Relaxed point defects in Ag6GeSO8 (I41/amd)

Each is one defect in a periodic cell, named by the atoms that it adds and removes. Nearby atoms may have rearranged, and its site needn't be the most stable one. Unless it was free, the lattice is the bulk crystal's, which may come from another functional.

Sb in place of one Ge atom (Ag24Ge3O32S4Sb, charge -1), relaxed in r2SCAN:
64
Lattice="-6.981 -6.981 0 6.981 -6.981 0 3.4905 -3.4905 9.1498" pbc="T T T"
O -1.605 -8.723 1.229
O 1.584 -8.745 1.238
O 5.494 -8.731 1.321
O 1.488 -1.732 1.308
O 3.497 -11.002 1.438
O 3.49 -6.46 1.44
O -3.494 -6.441 1.436
O 3.49 -4.038 1.436
Ag 0.004 -12.245 1.885
Ag -0.001 -5.216 1.875
S 3.492 -12.213 2.291
Sb -0.012 -8.73 2.289
S 3.49 -5.247 2.29
Ge 0.005 -1.748 2.286
Ag -3.52 -8.723 2.678
Ag 3.514 -8.732 2.689
O 2.283 -12.214 3.144
O -2.281 -5.233 3.144
O 2.281 -5.241 3.143
O 4.701 -5.249 3.139
O -0.002 -10.329 3.342
O 7.001 -7.244 3.263
O -0.016 -7.137 3.345
O 0.001 -3.239 3.255
Ag 1.727 -14.232 4.593
Ag -1.804 -10.221 4.588
Ag 1.816 -10.206 4.601
Ag 5.265 -10.202 4.587
Ag -1.822 -7.237 4.606
Ag 1.791 -7.236 4.6
Ag 5.292 -7.247 4.583
Ag 1.711 -3.225 4.57
O 3.422 -14.225 5.93
O -3.556 -10.232 5.868
O 3.559 -10.197 5.919
O 3.564 -7.214 5.863
O -1.193 -12.189 6.017
O 1.228 -12.185 6.003
O 5.753 -12.239 6.006
O 1.193 -5.256 6.011
Ag 0.008 -8.726 6.455
Ag 6.98 -8.726 6.508
S 0.022 -12.191 6.861
Ge -3.524 -8.758 6.862
Ge 3.53 -8.689 6.858
S -0.02 -5.254 6.859
Ag 3.493 -5.239 7.222
Ag 3.489 -12.208 7.276
O 0.028 -13.407 7.707
O 0.024 -10.984 7.718
O 6.96 -11.02 7.705
O -0.022 -6.462 7.715
O -2.011 -8.789 7.792
O 2.018 -8.657 7.792
O 1.985 -15.778 7.857
O 5.002 -8.661 7.854
Ag 1.997 -14.016 9.128
Ag 4.983 -14.037 9.12
Ag -2.013 -10.486 9.135
Ag 8.991 -10.518 9.148
Ag 2.005 -10.396 9.118
Ag 4.987 -10.429 9.129
Ag 2.016 -6.953 9.13
Ag 4.977 -6.939 9.145
